FrRuF6 (R-3m)

The starting structure is a guess, made by putting other elements into another crystal's structure, with its cell estimated from like compounds, by learned potentials and a fit to DFT's volumes.

The geometry is from HSE06 (our DFT code, 480 eV cutoff) under symmetry constraints. Single-point runs followed with PBEsol+SOC (VASP). Values from r2SCAN (our DFT code) follow a separate relaxation.

Computing times, on virtual CPUs of a shared AMD EPYC server
Method | k-points | One run
HSE06 (our DFT code) | 5×5×5 | 58 s on 6 CPUs
r2SCAN (our DFT code) | 5×5×5 | 52 s on 1 CPU
PBEsol+SOC (VASP) | 5×5×5 | not given
MS0 (VASP) | 5×5×5 | not given
r2SCAN+rVV10 (our DFT code) | 5×5×5 | 41 s on 1 CPU
HSE03 (our DFT code) | 3×3×3 | 81 s on 1 CPU
One run is the wall time to compute the 8-atom cell from scratch, at fixed geometry with those k-points, plus any analysis of its bands, orbitals and charges, which differs between methods. Semilocal runs correct the energies, forces and stresses of HSE03 (our DFT code) for a coarse k-mesh, and a single run's time leaves them out.

Bulk FrRuF6 was computed with parallel spins. At its relaxed geometry under PBEsol, the lower of two antiparallel starts ends within 15 meV per magnetic atom, so the true order is left open.

Property | Method and value
Band gap (eV) | HSE06 gives 3.83, r2SCAN gives 2.14, PBEsol+SOC gives 1.21
Formation energy (eV/atom) | HSE06 gives −2.274, r2SCAN gives −2.386
Spin moment per atom (μB) | HSE06 gives 0.38, r2SCAN gives 0.38, PBEsol+SOC gives 0.37
Volume per atom (Å³) | HSE06 gives 20.42, r2SCAN gives 19.37

The Bethe-Salpeter method HSE06+BSE in the program VASP has no result, as its attraction between an electron and a hole came out nearly as large as the gap, or larger.

At 0 K, HSE06 finds a vibration that is very soft or unstable.

The crystal is trigonal (R-3m). Its primitive cell in JSON:
{"lattice_angstrom": [[4.1176, 2.3773, 2.781], [-4.1176, 2.3773, 2.781], [0.0, -4.7546, 2.781]], "species": ["F", "F", "F", "F", "F", "F", "Ru", "Fr"], "fractional": [[0.7356, 0.4192, 0.7356], [0.2644, 0.5808, 0.2644], [0.7356, 0.7356, 0.4192], [0.2644, 0.2644, 0.5808], [0.4192, 0.7356, 0.7356], [0.5808, 0.2644, 0.2644], [0.5, 0.5, 0.5], [0.0, 0.0, 0.0]]}